Relaxed structures: Ia-3 In2O3(110) on Ia-3 Dy2O3(110)

1 cell of In2O3(110) on 1 of Dy2O3(110), with [1-1-1] along [1-1-1]; the film is strained by +4.1% and +4.1% in the plane and −3.4% along its normal. The learned potential PET-MAD placed the film on the substrate, for up to three pairs of terminations. DFT then relaxed up to 6 Å on each side of the interface, with the rest of the substrate held and the rest of the film rigid, and the same atoms of each slab alone.

The interface (40 Dy, 48 In and 132 O atoms), relaxed in r2SCAN+rVV10:
220
Lattice="9.1537 0 0 -3.0512 8.6302 0 0 0 51.2" pbc="T T F"
O 3.824 2.335 6.63
O 0.855 4.252 6.569
Dy 4.31 0.214 6.756
O 6.643 5.915 6.787
O 2.444 6.97 6.827
Dy 1.538 2.22 6.936
Dy 4.603 6.518 6.965
O -0.663 1.954 7.139
Dy -1.241 4.162 7.113
O 2.265 0.017 7.178
Dy 1.72 5.336 8.28
O 5.244 7.819 8.518
O 5.243 0.812 8.579
O 4.033 5.219 8.557
Dy -1.712 7.254 8.594
Dy 4.401 2.991 8.67
O 6.592 3.377 8.815
O -0.466 5.39 8.815
Dy 7.465 1.255 8.92
O 2.08 3.1 8.855
O -0.734 8.53 10.231
O 2.052 6.427 10.306
Dy 4.372 6.618 10.35
O -0.462 2.306 10.495
Dy 4.572 0 10.582
Dy -1.512 4.323 10.57
O 6.577 6.33 10.633
Dy 1.731 2.022 10.798
O 4.048 2.21 10.798
O 6.841 0.073 10.893
Dy -1.329 7.412 12.195
O 6.577 3.229 12.271
O 4.048 5.572 12.281
Dy 7.825 1.357 12.436
O -0.475 5.248 12.359
Dy 1.722 5.672 12.436
O 2.054 3.459 12.512
O 0.852 0.805 12.601
O 0.852 7.831 12.59
Dy 4.38 3.375 12.677
O 3.904 8.624 13.985
Dy 7.432 4.454 14.063
O -2.324 6.708 14.073
O 3.779 1.839 14.216
Dy 1.526 2.158 14.304
Dy 4.577 6.473 14.304
O -0.727 2.476 14.393
O 2.324 6.237 14.535
Dy 1.722 8.491 14.545
O 5.25 4.321 14.624
Dy 7.825 0.94 15.932
O 2.199 3.51 16.008
O -0.852 5.114 16.018
O 0.997 0.856 16.096
Dy 4.38 2.958 16.173
Dy -1.722 7.273 16.173
O 0.475 7.698 16.249
O 5.628 1.086 16.338
O 5.106 7.374 16.327
Dy 1.329 5.533 16.413
O 5.375 4.233 17.721
O 8.157 2.112 17.81
Dy 1.329 2.297 17.8
Dy 4.577 0 18.041
Dy -1.526 4.315 18.041
O 2.577 6.612 17.953
O 3.526 2.018 18.13
Dy 4.774 6.334 18.282
O -2.054 6.518 18.272
O 0.727 4.397 18.361
Dy 4.773 3.097 19.67
O 0.478 7.545 19.745
O 5.622 0.934 19.843
O 0.995 1.263 19.755
Dy 7.824 1.357 19.904
Dy 1.724 5.675 19.91
O 5.104 7.775 19.985
O 6.954 3.515 20.061
O 3.905 5.122 20.077
Dy -1.723 7.698 20.14
O 0.867 4.312 21.472
Dy 4.378 0.138 21.551
O 3.788 2.408 21.567
O 6.834 6.159 21.677
Dy 1.531 2.155 21.782
Dy 4.57 6.474 21.78
O 2.321 6.785 21.865
O 8.428 1.93 21.996
Dy -1.315 4.18 22.006
O 2.195 0.011 22.072
Dy 1.732 5.263 23.423
O 5.246 0.814 23.503
O 5.243 7.846 23.465
O 4.057 5.189 23.596
Dy -1.724 7.271 23.614
Dy 4.393 2.981 23.662
O 6.597 3.409 23.719
O 2.065 3.044 23.817
O -0.472 5.402 23.807
Dy 7.428 1.249 23.873
O -0.656 8.566 25.105
O 2.084 6.564 25.193
In 4.396 6.683 25.204
O -0.416 2.366 25.379
In -1.515 4.367 25.416
In 4.602 0.033 25.47
O 6.541 6.346 25.536
In 1.748 2.012 25.663
O 4.035 2.149 25.727
O 6.836 0.116 25.781
In -1.287 7.445 26.942
O 6.549 3.308 26.97
O 4.011 5.594 26.984
O -0.42 5.316 27.062
In 7.871 1.415 27.165
O 2.081 3.543 27.232
In 1.725 5.7 27.169
O 0.925 0.812 27.322
In 4.373 3.436 27.384
O 0.861 7.832 27.36
O 7.037 0.016 28.585
In 7.4 4.475 28.646
O -2.359 6.692 28.628
O 3.784 1.849 28.833
In 1.54 2.193 28.884
O -0.709 2.542 28.94
In 4.596 6.506 28.875
In 1.784 8.543 29.118
O 5.208 4.367 29.192
O 2.4 6.32 29.15
In 7.858 0.943 30.394
O 2.155 3.567 30.446
O -0.865 5.174 30.438
O 0.989 0.848 30.53
In 4.375 2.964 30.609
In -1.694 7.327 30.61
O 0.457 7.699 30.686
O 5.683 1.074 30.77
In 1.307 5.576 30.824
O 5.154 7.391 30.778
O 5.425 4.212 32.032
O 8.196 2.202 32.084
In 1.345 2.381 32.117
In 4.593 0.035 32.343
In -1.51 4.351 32.342
O 2.611 6.662 32.282
O 3.523 2.039 32.402
In 4.788 6.32 32.565
O -2.061 6.498 32.601
O 0.708 4.489 32.653
O 0.98 1.31 33.905
In 4.826 3.126 33.861
O 0.45 7.626 33.915
O 5.678 1.002 33.998
In 7.827 1.375 34.076
In 1.757 5.735 34.076
O 6.998 3.527 34.246
O 3.976 5.134 34.236
O 5.142 7.853 34.153
In -1.727 7.757 34.291
O 0.932 4.331 35.498
In 4.35 0.158 35.585
O 3.751 2.387 35.552
In 1.542 2.192 35.81
O 6.836 6.167 35.75
In 4.59 6.509 35.809
O 2.345 6.848 35.87
In -1.267 4.228 36.033
O 2.149 0.054 36.121
O -0.667 1.997 36.068
In 1.756 5.258 37.329
O 5.237 0.859 37.373
O 5.206 7.882 37.381
In 4.408 3.012 37.544
O 4.04 5.163 37.464
In -1.727 7.279 37.543
O 6.559 3.384 37.621
O 2.103 3.076 37.713
O -0.419 5.389 37.705
In 7.41 1.261 37.758
O 2.094 6.517 39.019
O -0.678 8.527 38.966
In 4.396 6.696 39.052
O -0.44 2.347 39.216
In 4.592 0.035 39.277
In -1.51 4.35 39.277
O 6.574 6.354 39.337
In 1.737 2.005 39.5
O 4.041 2.183 39.536
O 6.811 0.174 39.588
O 4.037 5.592 40.831
In -1.261 7.441 40.766
O 6.529 3.314 40.856
O -0.403 5.29 40.931
In 7.861 1.416 40.999
In 1.731 5.687 40.962
O 2.079 3.534 41.118
O 0.91 0.82 41.162
In 4.355 3.448 41.19
O 0.898 7.83 41.176
O 6.755 6.615 42.339
O 3.919 8.615 42.393
In 7.377 4.445 42.536
O 3.697 1.792 42.619
In 1.495 2.192 42.821
O -0.72 2.546 42.808
In 4.594 6.482 42.768
O 2.424 6.314 42.945
In 1.756 8.543 43.034
O 5.197 4.357 43.112
In 7.886 0.815 44.156
O 0.878 0.802 44.291
In 4.313 2.896 44.306
O 2.283 3.669 44.344
O -0.965 5.209 44.333
In 1.088 5.479 44.297
In -1.726 7.351 44.251
O 0.424 7.54 44.403
O 5.776 1.38 44.499
O 5.256 7.351 44.604

The strained slab of Ia-3 In2O3(110) alone (48 In and 72 O atoms), relaxed in r2SCAN+rVV10:
120
Lattice="9.1537 0 0 -3.0512 8.6302 0 0 0 33.6" pbc="T T F"
O -0.615 8.576 7.083
O 2.262 6.641 7.165
O -0.232 2.707 7.362
O 6.447 6.177 7.366
In 4.381 6.854 7.428
In 4.58 0.042 7.513
In -1.497 4.381 7.504
O 6.854 0.224 7.582
O 3.986 2.109 7.631
In 1.813 1.929 7.663
In -1.328 7.441 8.751
O 6.533 3.278 8.896
In 7.875 1.459 8.969
O -0.427 5.383 8.998
O 4.041 5.548 8.995
In 1.746 5.699 9.066
O 0.844 0.8 9.24
O 2.093 3.545 9.18
In 4.361 3.383 9.275
O 0.846 7.789 9.34
O 7.045 0.019 10.463
O 6.786 6.69 10.515
In 7.373 4.469 10.612
O 3.763 1.833 10.763
In 1.511 2.199 10.812
O -0.726 2.551 10.842
In 4.593 6.487 10.848
In 1.794 8.535 11.048
O 5.227 4.33 11.118
O 2.409 6.308 11.086
In 7.856 0.945 12.314
O 2.153 3.569 12.367
O -0.867 5.176 12.359
O 0.987 0.85 12.45
In 4.373 2.966 12.529
In -1.696 7.33 12.53
O 0.455 7.701 12.606
O 5.681 1.076 12.691
In 1.306 5.578 12.744
O 5.152 7.393 12.699
O 8.194 2.204 14.005
In 1.343 2.383 14.038
O 5.423 4.214 13.952
O 2.609 6.664 14.202
In 4.591 0.037 14.263
O 3.521 2.041 14.322
In -1.512 4.353 14.262
In 4.786 6.322 14.486
O -2.063 6.5 14.521
O 0.706 4.491 14.573
O 0.978 1.312 15.826
In 4.824 3.128 15.781
O 0.448 7.628 15.835
O 5.676 1.004 15.918
In 7.826 1.377 15.996
In 1.755 5.737 15.996
O 5.14 7.855 16.073
O 6.996 3.529 16.166
O 3.974 5.136 16.157
In -1.729 7.759 16.211
O 0.93 4.333 17.419
In 4.348 0.16 17.505
O 3.749 2.389 17.472
In 1.54 2.194 17.73
O 6.834 6.169 17.67
In 4.588 6.511 17.729
O 2.343 6.85 17.791
O 2.147 0.056 18.041
O -0.669 1.999 17.988
In -1.269 4.23 17.954
In 1.754 5.26 19.249
O 5.235 0.861 19.293
O 5.204 7.884 19.301
O 4.038 5.165 19.385
In 4.406 3.014 19.464
O 6.558 3.386 19.541
In -1.729 7.282 19.464
O 2.101 3.078 19.633
O -0.421 5.391 19.625
In 7.408 1.263 19.678
O 2.092 6.519 20.939
O -0.68 8.529 20.887
In 4.394 6.698 20.972
O -0.442 2.349 21.136
In 4.59 0.038 21.197
In -1.512 4.352 21.198
O 6.572 6.356 21.257
In 1.735 2.007 21.42
O 6.809 0.176 21.508
O 4.039 2.185 21.456
In -1.263 7.443 22.686
O 6.527 3.317 22.776
O 4.035 5.594 22.751
In 7.859 1.418 22.92
O -0.405 5.292 22.852
In 1.729 5.689 22.882
O 2.077 3.537 23.039
O 0.908 0.822 23.082
In 4.353 3.45 23.11
O 0.896 7.832 23.096
O 6.753 6.617 24.259
O 3.917 8.617 24.313
O 3.695 1.794 24.54
In 7.375 4.447 24.456
In 1.493 2.194 24.741
O -0.722 2.548 24.729
In 4.592 6.485 24.688
O 2.422 6.316 24.865
O 5.195 4.359 25.032
In 1.754 8.545 24.954
In 7.884 0.817 26.076
O 0.876 0.804 26.212
In 4.311 2.898 26.226
In 1.086 5.481 26.218
In -1.728 7.353 26.171
O 2.281 3.671 26.265
O -0.967 5.211 26.253
O 0.422 7.542 26.323
O 5.774 1.382 26.419
O 5.254 7.353 26.524

The interface (40 Dy, 48 In and 132 O atoms), relaxed in r2SCAN+rVV10:
220
Lattice="9.1537 0 0 -3.0512 8.6302 0 0 0 51.2" pbc="T T F"
O 5.145 0.819 6.573
Dy 1.732 5.115 6.616
O 5.414 7.994 6.584
O 3.921 5.131 6.656
Dy 4.372 2.923 6.818
O -0.434 5.513 6.781
Dy -1.75 7.255 6.835
O 2.042 3.065 6.905
Dy 7.298 1.181 6.995
O 6.482 3.267 6.969
Dy 4.388 6.594 8.199
O -0.758 8.537 8.203
O 2.034 6.392 8.329
O -0.49 2.267 8.487
Dy -1.495 4.277 8.453
Dy 1.499 8.612 8.519
O 6.594 6.322 8.607
Dy 1.683 2.012 8.806
O 4.015 2.174 8.845
O 6.784 0.093 8.854
O 4.064 5.603 10.245
Dy -1.329 7.393 10.22
O 6.587 3.245 10.268
Dy 7.806 1.363 10.431
O -0.474 5.253 10.351
Dy 1.725 5.671 10.447
O 2.048 3.466 10.517
O 0.847 0.788 10.607
O 0.833 7.826 10.59
Dy 4.392 3.39 10.669
O 3.904 8.624 11.982
Dy 7.432 4.454 12.061
O -2.324 6.708 12.07
O 3.779 1.839 12.213
Dy 1.526 2.158 12.302
Dy 4.577 6.473 12.302
O -0.727 2.476 12.39
O 2.324 6.237 12.533
Dy 1.722 8.491 12.543
O 5.25 4.321 12.621
Dy 7.825 0.94 13.93
O 2.199 3.51 14.005
O -0.852 5.114 14.016
O 0.997 0.856 14.094
Dy 4.38 2.958 14.17
Dy -1.722 7.273 14.17
O 0.475 7.698 14.247
O 5.628 1.086 14.335
O 5.106 7.374 14.325
Dy 1.329 5.533 14.411
O 5.375 4.233 15.719
O 8.157 2.112 15.807
Dy 1.329 2.297 15.798
Dy 4.577 0 16.039
Dy -1.526 4.315 16.039
O 2.577 6.612 15.95
O 3.526 2.018 16.127
Dy 4.774 6.334 16.28
O -2.054 6.518 16.27
O 0.727 4.397 16.358
Dy 4.774 3.097 17.666
O 0.475 7.545 17.742
O 5.628 0.932 17.831
O 0.997 1.256 17.753
Dy 7.825 1.357 17.907
Dy 1.722 5.672 17.907
O 5.106 7.774 17.984
O 6.955 3.516 18.062
O 3.904 5.12 18.072
Dy -1.722 7.691 18.148
Dy 4.379 0.138 19.539
O 0.859 4.308 19.457
O 3.786 2.393 19.552
O 6.829 6.157 19.684
Dy 1.53 2.159 19.768
Dy 4.577 6.472 19.776
O 2.322 6.788 19.872
O 8.431 1.925 20.003
Dy -1.323 4.178 20.006
O 2.2 0.008 20.097
Dy 1.723 5.252 21.414
O 5.238 0.793 21.508
O 5.252 7.829 21.473
O 4.049 5.178 21.576
Dy -1.72 7.27 21.643
Dy 4.382 2.965 21.651
O 6.58 3.382 21.704
O 2.051 3.048 21.795
O -0.481 5.394 21.795
Dy 7.421 1.222 21.872
O -0.707 8.521 23.194
O 2.043 6.411 23.301
Dy 4.389 6.625 23.277
O -0.486 2.288 23.434
Dy -1.524 4.322 23.492
Dy 1.533 8.623 23.543
O 6.578 6.341 23.606
Dy 1.719 1.991 23.731
O 6.84 0.106 23.814
O 4.037 2.207 23.751
O 6.495 3.202 25.137
In -1.323 7.375 25.095
O 3.992 5.5 25.154
In 7.821 1.332 25.282
O -0.423 5.243 25.252
In 1.696 5.616 25.331
O 2.044 3.47 25.409
O 0.842 0.706 25.47
In 4.343 3.361 25.534
O 0.803 7.756 25.513
O 3.928 8.554 26.695
In 7.36 4.377 26.8
O 6.744 6.588 26.763
O 3.737 1.755 26.957
In 1.486 2.091 27.029
In 4.55 6.405 27.038
O -0.751 2.445 27.075
O 2.357 6.243 27.309
In 1.729 8.444 27.272
O 5.172 4.271 27.362
In 7.81 0.848 28.528
O 2.101 3.473 28.59
O -0.903 5.083 28.583
O 0.945 0.748 28.677
In -1.744 7.23 28.749
In 4.323 2.865 28.754
O 0.396 7.606 28.84
O 5.639 0.974 28.917
O 5.108 7.312 28.925
In 1.256 5.479 28.968
O 8.146 2.106 30.219
O 5.374 4.115 30.166
In 1.294 2.284 30.252
O 2.561 6.565 30.416
O 3.472 1.943 30.537
In 7.593 4.254 30.477
In 1.491 8.568 30.477
In 4.738 6.223 30.7
O -2.112 6.401 30.736
O 0.658 4.392 30.788
O 0.929 1.213 32.04
In 4.775 3.029 31.996
O 0.399 7.529 32.049
O 5.627 0.906 32.132
In 7.777 1.278 32.211
In 1.706 5.639 32.211
O 5.091 7.756 32.287
O 6.947 3.43 32.38
O 3.925 5.037 32.371
In -1.778 7.661 32.425
O 0.882 4.234 33.633
In 4.299 0.061 33.719
O 3.7 2.29 33.687
In 1.491 2.095 33.944
O 6.786 6.07 33.885
In 4.54 6.412 33.943
O 2.294 6.752 34.005
O 8.436 1.901 34.203
In -1.317 4.131 34.168
O -0.953 8.587 34.255
O 5.186 0.762 35.508
In 1.705 5.162 35.463
O 5.155 7.785 35.516
O 3.99 5.066 35.599
In 4.358 2.916 35.679
In -1.778 7.183 35.678
O 2.053 2.979 35.848
O 6.509 3.287 35.755
O -0.47 5.292 35.84
In 7.359 1.164 35.893
O -0.728 8.43 37.101
O 2.043 6.421 37.154
In 4.345 6.599 37.187
O -0.491 2.25 37.351
In 7.593 4.253 37.412
In 1.49 8.569 37.411
O 6.523 6.258 37.471
In 1.686 1.908 37.635
O 6.76 0.077 37.722
O 3.99 2.086 37.67
In -1.327 7.344 38.93
O 6.502 3.214 38.984
O 3.98 5.528 38.975
In 7.809 1.324 39.145
O -0.475 5.221 39.067
In 1.674 5.593 39.145
O 2.04 3.441 39.222
O 0.874 0.722 39.306
O 0.845 7.745 39.315
In 4.325 3.346 39.36
In 7.337 4.385 40.624
O 6.724 6.612 40.591
O 3.904 8.591 40.561
O 3.751 1.745 40.836
In 4.538 6.434 40.825
In 1.516 2.094 40.862
O -0.734 2.456 40.917
In 1.756 8.456 41.063
O 5.14 4.273 41.218
O 2.345 6.231 41.162
O -0.872 5.127 42.338
In 7.82 0.908 42.404
O 2.187 3.489 42.444
O 0.934 0.747 42.496
In -1.767 7.219 42.612
In 4.308 2.838 42.709
O 5.097 7.37 42.682
O 0.406 7.536 42.675
O 5.649 1.021 42.778
In 1.304 5.476 42.926
In 1.214 2.352 44.021
O 8.195 2.166 44.066
O 5.334 4.06 44.113
In 7.6 4.243 44.167
In 1.478 8.539 44.18
O 3.267 1.583 44.311
In 4.751 6.065 44.253
O 2.677 6.744 44.3
O 6.874 6.283 44.516
O 0.59 4.335 44.598

The strained slab of Ia-3 In2O3(110) alone (48 In and 72 O atoms), relaxed in r2SCAN+rVV10:
120
Lattice="9.1537 0 0 -3.0512 8.6302 0 0 0 33.6" pbc="T T F"
O 3.877 5.564 7.084
O 6.411 2.911 7.173
O 0.752 0.619 7.336
O -0.432 5.379 7.303
In 7.873 1.395 7.393
O 2.159 3.485 7.411
In 1.711 5.564 7.433
In -1.099 7.446 7.396
O 0.945 7.713 7.357
In 4.304 3.473 7.536
In 7.377 4.376 8.645
O 3.941 8.562 8.571
O 6.707 6.607 8.731
O 3.759 1.74 8.88
In 1.542 2.089 8.864
In 4.541 6.435 8.915
O -0.667 2.495 9.07
In 1.761 8.471 9.153
O 5.216 4.302 9.295
O 2.382 6.3 9.344
In 7.832 0.834 10.495
O 2.118 3.466 10.521
O -0.922 5.084 10.503
O 0.954 0.75 10.567
In 4.324 2.869 10.683
In -1.752 7.227 10.717
O 5.661 0.967 10.832
O 0.381 7.629 10.75
In 1.239 5.476 10.912
O 5.094 7.323 10.851
O 8.144 2.104 12.145
O 5.373 4.114 12.092
In 1.293 2.282 12.178
O 2.559 6.563 12.342
In 7.592 4.252 12.403
In 1.49 8.566 12.403
O 3.471 1.941 12.463
In 4.737 6.221 12.626
O 0.657 4.391 12.714
O -2.113 6.399 12.662
In 4.774 3.027 13.922
O 0.928 1.211 13.966
O 0.398 7.527 13.976
O 5.626 0.904 14.059
In 7.776 1.276 14.137
In 1.705 5.637 14.137
O 5.09 7.754 14.214
O 6.946 3.428 14.307
O 3.924 5.035 14.297
In -1.779 7.659 14.352
In 4.298 0.059 15.646
O 3.699 2.288 15.613
O 0.881 4.232 15.559
O 6.784 6.068 15.811
In 1.49 2.094 15.871
In 4.538 6.41 15.87
O 2.293 6.75 15.931
O 8.435 1.899 16.129
In -1.319 4.13 16.094
O -0.954 8.585 16.181
O 5.185 0.761 17.434
In 1.704 5.16 17.39
O 5.154 7.784 17.442
O 3.989 5.064 17.525
In 4.356 2.914 17.605
In -1.779 7.181 17.604
O 6.508 3.285 17.682
In 7.358 1.162 17.819
O 2.051 2.978 17.774
O -0.471 5.29 17.766
O -0.729 8.429 19.027
O 2.042 6.419 19.08
In 4.344 6.597 19.113
O -0.492 2.248 19.277
In 7.592 4.251 19.338
In 1.489 8.567 19.338
O 6.522 6.256 19.398
O 6.759 0.075 19.649
In 1.685 1.906 19.561
O 3.989 2.084 19.596
O 6.501 3.212 20.91
O 3.979 5.527 20.901
In -1.328 7.342 20.857
O -0.476 5.219 20.993
In 7.808 1.322 21.071
O 2.039 3.439 21.148
In 1.673 5.591 21.072
O 0.873 0.72 21.232
O 0.844 7.743 21.241
In 4.324 3.344 21.286
O 6.723 6.611 22.517
O 3.903 8.589 22.487
In 7.336 4.383 22.551
O 3.75 1.743 22.763
In 1.515 2.092 22.788
O -0.735 2.454 22.844
In 4.537 6.432 22.751
In 1.755 8.454 22.989
O 5.139 4.271 23.144
O 2.344 6.229 23.088
In 7.819 0.906 24.33
O -0.873 5.126 24.265
O 0.933 0.745 24.422
O 2.186 3.487 24.371
In -1.768 7.217 24.538
In 4.307 2.836 24.636
O 5.096 7.368 24.608
O 0.404 7.535 24.601
O 5.648 1.019 24.704
In 1.303 5.474 24.852
In 1.213 2.35 25.947
O 8.194 2.164 25.992
O 5.333 4.058 26.039
In 7.599 4.242 26.093
In 1.477 8.537 26.106
O 3.266 1.581 26.237
In 4.75 6.063 26.179
O 2.676 6.742 26.227
O 6.873 6.281 26.443
O 0.588 4.333 26.524

The interface (40 Dy, 48 In and 132 O atoms), relaxed in r2SCAN+rVV10:
220
Lattice="9.1537 0 0 -3.0512 8.6302 0 0 0 51.2" pbc="T T F"
O 5.145 0.819 6.634
O 5.414 7.994 6.644
Dy 1.732 5.115 6.677
O 3.921 5.131 6.716
O -0.434 5.513 6.842
Dy 4.372 2.923 6.879
Dy -1.75 7.255 6.895
O 2.042 3.065 6.966
O 6.482 3.267 7.03
Dy 7.298 1.181 7.055
Dy 4.388 6.594 8.259
O -0.758 8.537 8.264
O 2.034 6.392 8.39
O -0.49 2.267 8.548
Dy -1.495 4.277 8.514
Dy 1.499 8.612 8.58
O 6.594 6.322 8.667
O 6.784 0.093 8.915
Dy 1.683 2.012 8.866
O 4.015 2.174 8.905
O 6.587 3.245 10.329
O 4.064 5.603 10.306
Dy -1.329 7.393 10.281
O -0.474 5.253 10.412
Dy 7.806 1.363 10.492
Dy 1.725 5.671 10.508
O 2.048 3.466 10.577
O 0.847 0.788 10.668
Dy 4.392 3.39 10.73
O 0.833 7.826 10.651
O 3.904 8.624 12.043
Dy 7.432 4.454 12.122
O -2.324 6.708 12.131
O 3.779 1.839 12.274
Dy 1.526 2.158 12.363
Dy 4.577 6.473 12.363
O -0.727 2.476 12.451
O 2.324 6.237 12.594
Dy 1.722 8.491 12.603
O 5.25 4.321 12.682
Dy 7.825 0.94 13.99
O 2.199 3.51 14.066
O -0.852 5.114 14.076
O 0.997 0.856 14.154
Dy 4.38 2.958 14.231
Dy -1.722 7.273 14.231
O 0.475 7.698 14.308
O 5.628 1.086 14.396
O 5.106 7.374 14.386
Dy 1.329 5.533 14.472
O 5.375 4.233 15.78
O 8.157 2.112 15.868
Dy 1.329 2.297 15.859
O 2.577 6.612 16.011
Dy 4.577 0 16.099
Dy -1.526 4.315 16.099
O 3.526 2.018 16.188
Dy 4.774 6.334 16.34
O -2.054 6.518 16.331
O 0.727 4.397 16.419
Dy 4.774 3.097 17.727
O 0.997 1.256 17.813
O 0.475 7.545 17.803
O 5.628 0.932 17.891
Dy 7.825 1.357 17.968
Dy 1.722 5.672 17.968
O 5.106 7.774 18.045
O 6.955 3.516 18.123
O 3.904 5.12 18.133
Dy -1.722 7.691 18.209
O 0.861 4.315 19.519
Dy 4.378 0.136 19.607
O 3.768 2.373 19.58
Dy 1.514 2.164 19.833
O 6.835 6.168 19.757
Dy 4.582 6.485 19.84
O 2.322 6.792 19.931
O 8.42 1.917 20.041
Dy -1.327 4.18 20.06
O 2.199 0.014 20.211
Dy 1.71 5.255 21.467
O 5.273 7.803 21.549
O 5.225 0.777 21.602
Dy 4.371 2.986 21.648
O 4.016 5.197 21.627
O 6.561 3.401 21.733
Dy -1.707 7.263 21.739
O 2.045 3.063 21.831
O -0.473 5.426 21.825
Dy 7.451 1.215 21.928
O -0.4 2.378 23.231
Dy 4.395 6.555 23.353
Dy -1.466 4.284 23.503
O 1.991 6.392 23.468
O -0.663 8.387 23.482
Dy 4.64 0.069 23.645
O 3.948 2.235 23.638
Dy 1.645 1.873 23.739
O 6.55 6.286 23.684
O 6.906 0.021 23.838
O 6.643 3.179 25.116
In 1.736 5.172 25.212
O 3.996 5.213 25.153
O -0.403 5.291 25.317
In -1.579 7.353 25.259
O 0.397 0.631 25.378
In 4.509 3.078 25.478
In 7.41 1.117 25.564
O 2.104 3.079 25.566
O 5.072 0.946 25.718
O -0.446 8.378 26.848
In 7.395 4.286 26.856
O 2.091 6.185 26.979
O 6.559 6.373 26.953
In 1.243 1.676 27.062
In 4.399 6.063 27.125
O 8.222 2.301 27.244
O 4.04 8.199 27.183
O 5.204 3.929 27.328
In 1.726 8.324 27.35
O 2.12 3.076 28.47
O -0.683 5.041 28.546
In -1.299 7.261 28.551
In 7.619 0.914 28.811
O 5.382 1.271 28.788
In 1.505 5.236 28.826
O 0.72 0.564 28.867
In 4.313 3.196 29.067
O 3.69 5.422 29.102
O 0.873 7.385 29.14
In 1.301 2.163 30.326
O -2.181 6.562 30.37
O 3.953 8.169 30.378
In 4.784 0.141 30.54
O 8.17 2.258 30.461
In -1.352 4.409 30.541
O 5.651 4.037 30.617
O 3.476 2.032 30.702
O 0.953 4.345 30.71
In 4.8 6.16 30.755
In 7.814 0.726 32.049
O 0.963 0.904 32.016
O 0.683 7.524 31.963
O 3.497 5.074 32.213
O 5.636 1.067 32.334
In 4.566 3.071 32.274
In -1.536 7.386 32.274
O -0.985 5.238 32.532
In 1.319 5.417 32.497
O 5.399 7.247 32.585
O 8.179 1.796 33.837
O 5.658 4.11 33.846
In 1.282 8.61 33.792
O 3.481 2.104 33.929
In 1.331 1.731 34.008
In 4.351 6.001 34.007
O 0.966 3.883 34.084
In -1.319 3.979 34.222
O 2.132 6.602 34.168
O -0.89 8.209 34.177
O 5.175 7.405 35.43
O 5.408 0.719 35.483
In 4.809 2.948 35.516
In 7.617 0.914 35.741
In 1.518 5.228 35.74
O -0.728 5.569 35.681
O 3.763 4.888 35.802
O 0.672 1.109 35.999
In -1.779 7.508 35.965
O 7.01 3.052 36.052
O 3.922 2.247 37.304
O 0.902 3.854 37.312
In 4.352 6.478 37.26
O 2.067 6.573 37.396
In 4.751 0.094 37.476
In -1.319 4.457 37.475
O 7.056 0.03 37.645
O 6.527 6.347 37.636
O -0.452 8.352 37.552
In 1.749 1.845 37.69
O 6.785 3.209 38.898
In 1.712 5.041 38.984
O 4.014 5.219 38.95
O 0.445 0.759 39.148
In 4.567 3.07 39.208
In -1.536 7.386 39.209
O -0.466 5.382 39.268
In 7.422 1.101 39.431
O 5.118 0.923 39.467
O 2.348 2.932 39.519
In 7.369 4.295 40.697
O 2.071 6.144 40.762
O -0.421 8.422 40.787
In 1.298 1.69 40.931
In 4.377 6.049 40.893
O 6.511 6.446 40.863
O 4.029 8.202 41.05
O 8.249 2.286 41.093
O 5.21 3.906 41.108
In 1.753 8.288 41.121
O 2.189 3.121 42.324
O -0.647 5.121 42.27
In -1.27 7.291 42.467
O 5.462 1.314 42.551
O 0.725 0.56 42.739
In 1.514 5.254 42.699
In 7.664 0.914 42.752
O 3.683 5.422 42.876
In 4.352 3.194 42.965
O 0.911 7.38 43.043
In 1.273 2.291 44.087
In 4.846 0.21 44.237
O 8.281 2.304 44.223
In -1.32 4.385 44.183
In 5.019 6.257 44.229
O 5.684 4.197 44.334
O -2.081 6.527 44.264
O 3.824 8.067 44.276
O 3.383 1.726 44.43
O 0.852 4.385 44.535
